Relaxed crystal structures

WMnP2 (P21/m), relaxed in r2SCAN:
{"group": "P2_1/m", "cell": {"a": 5.574, "b": 3.283, "c": 6.167, "beta": 90.17}, "sites": [["W", "2e", 0.0086, 0.25, 0.1928], ["Mn", "2e", 0.5112, 0.25, 0.2963], ["P", "2e", 0.2028, 0.25, 0.5666], ["P", "2e", 0.6885, 0.25, 0.9255]]}

VMn3P4 (Pm), no spin, relaxed in r2SCAN:
{"group": "Pm", "cell": {"a": 5.234, "b": 3.041, "c": 5.933, "beta": 90.23}, "sites": [["V", "1a", 0, 0, 0], ["Mn", "1a", 0.4878, 0, 0.0899], ["Mn", "1b", 0.484, 0.5, 0.4965], ["Mn", "1b", 0.9857, 0.5, 0.6153], ["P", "1a", 0.1806, 0, 0.375], ["P", "1a", 0.6747, 0, 0.7279], ["P", "1b", 0.3189, 0.5, 0.8545], ["P", "1b", 0.7984, 0.5, 0.2435]]}
